Relaxed structures: MgGaP

In MgGaP, every Mg atom was replaced by Ca or Sr. Each began in the structure of MgGaP, and the atoms and the lattice relaxed within its symmetry.

MgGaP (P4/nmm), relaxed in PBEsol+D3(BJ) (GPAW):
{"group": "P4/nmm", "origin": 2, "cell": {"a": 3.627, "c": 8.384}, "sites": [["Ga", "2c", 0.25, 0.25, 0.4492], ["Mg", "2c", 0.25, 0.25, 0.8577], ["P", "2c", 0.25, 0.25, 0.1724]]}

MgGaP (P4/nmm), relaxed in r2SCAN+rVV10 (our DFT code):
{"group": "P4/nmm", "origin": 2, "cell": {"a": 3.67, "c": 8.527}, "sites": [["Ga", "2c", 0.25, 0.25, 0.4448], ["Mg", "2c", 0.25, 0.25, 0.8619], ["P", "2c", 0.25, 0.25, 0.1749]]}

MgGaP (P4/nmm), relaxed in MS-B86bl (VASP):
{"group": "P4/nmm", "origin": 2, "cell": {"a": 3.703, "c": 8.587}, "sites": [["Ga", "2c", 0.25, 0.25, 0.4439], ["Mg", "2c", 0.25, 0.25, 0.8596], ["P", "2c", 0.25, 0.25, 0.1738]]}

MgGaP (P4/nmm), relaxed in HSE06 (our DFT code):
{"group": "P4/nmm", "origin": 2, "cell": {"a": 3.678, "c": 8.637}, "sites": [["Ga", "2c", 0.25, 0.25, 0.4414], ["Mg", "2c", 0.25, 0.25, 0.8636], ["P", "2c", 0.25, 0.25, 0.1738]]}

MgGaP (P4/nmm), relaxed in LDA (SIESTA):
{"group": "P4/nmm", "origin": 2, "cell": {"a": 3.647, "c": 8.456}, "sites": [["Ga", "2c", 0.25, 0.25, 0.4497], ["Mg", "2c", 0.25, 0.25, 0.8621], ["P", "2c", 0.25, 0.25, 0.1754]]}

CaGaP (P4/nmm), relaxed in PBEsol (our DFT code):
{"group": "P4/nmm", "origin": 2, "cell": {"a": 4.007, "c": 8.401}, "sites": [["Ca", "2c", 0.25, 0.25, 0.8312], ["Ga", "2c", 0.25, 0.25, 0.4433], ["P", "2c", 0.25, 0.25, 0.1735]]}

CaGaP (P4/nmm), relaxed in PBEsol+D3(BJ) (GPAW):
{"group": "P4/nmm", "origin": 2, "cell": {"a": 3.95, "c": 8.31}, "sites": [["Ca", "2c", 0.25, 0.25, 0.8294], ["Ga", "2c", 0.25, 0.25, 0.4457], ["P", "2c", 0.25, 0.25, 0.1709]]}

CaGaP (P4/nmm), relaxed in r2SCAN+rVV10 (our DFT code):
{"group": "P4/nmm", "origin": 2, "cell": {"a": 4.049, "c": 8.445}, "sites": [["Ca", "2c", 0.25, 0.25, 0.8313], ["Ga", "2c", 0.25, 0.25, 0.4419], ["P", "2c", 0.25, 0.25, 0.1755]]}

CaGaP (P4/nmm), relaxed in MS-B86bl (VASP):
{"group": "P4/nmm", "origin": 2, "cell": {"a": 4.1, "c": 8.568}, "sites": [["Ca", "2c", 0.25, 0.25, 0.8318], ["Ga", "2c", 0.25, 0.25, 0.4439], ["P", "2c", 0.25, 0.25, 0.1787]]}

CaGaP (P4/nmm), relaxed in HSE06 (our DFT code):
{"group": "P4/nmm", "origin": 2, "cell": {"a": 4.068, "c": 8.575}, "sites": [["Ca", "2c", 0.25, 0.25, 0.8343], ["Ga", "2c", 0.25, 0.25, 0.4379], ["P", "2c", 0.25, 0.25, 0.1754]]}

SrGaP (P4/nmm), unstable to distortion according to a learned potential, relaxed in PBEsol+D3(BJ) (GPAW):
{"group": "P4/nmm", "origin": 2, "cell": {"a": 4.184, "c": 8.561}, "sites": [["Ga", "2c", 0.25, 0.25, 0.4443], ["P", "2c", 0.25, 0.25, 0.1776], ["Sr", "2c", 0.25, 0.25, 0.8264]]}

SrGaP (P4/nmm), unstable to distortion according to a learned potential, relaxed in r2SCAN+rVV10 (our DFT code):
{"group": "P4/nmm", "origin": 2, "cell": {"a": 4.299, "c": 8.691}, "sites": [["Ga", "2c", 0.25, 0.25, 0.4395], ["P", "2c", 0.25, 0.25, 0.1811], ["Sr", "2c", 0.25, 0.25, 0.8266]]}

SrGaP (P4/nmm), unstable to distortion according to a learned potential, relaxed in MS-B86bl (VASP):
{"group": "P4/nmm", "origin": 2, "cell": {"a": 4.367, "c": 8.84}, "sites": [["Ga", "2c", 0.25, 0.25, 0.4384], ["P", "2c", 0.25, 0.25, 0.1825], ["Sr", "2c", 0.25, 0.25, 0.8266]]}

SrGaP (P4/nmm), unstable to distortion according to a learned potential, relaxed in LDA (SIESTA):
{"group": "P4/nmm", "origin": 2, "cell": {"a": 4.213, "c": 8.549}, "sites": [["Ga", "2c", 0.25, 0.25, 0.4436], ["P", "2c", 0.25, 0.25, 0.1782], ["Sr", "2c", 0.25, 0.25, 0.8263]]}
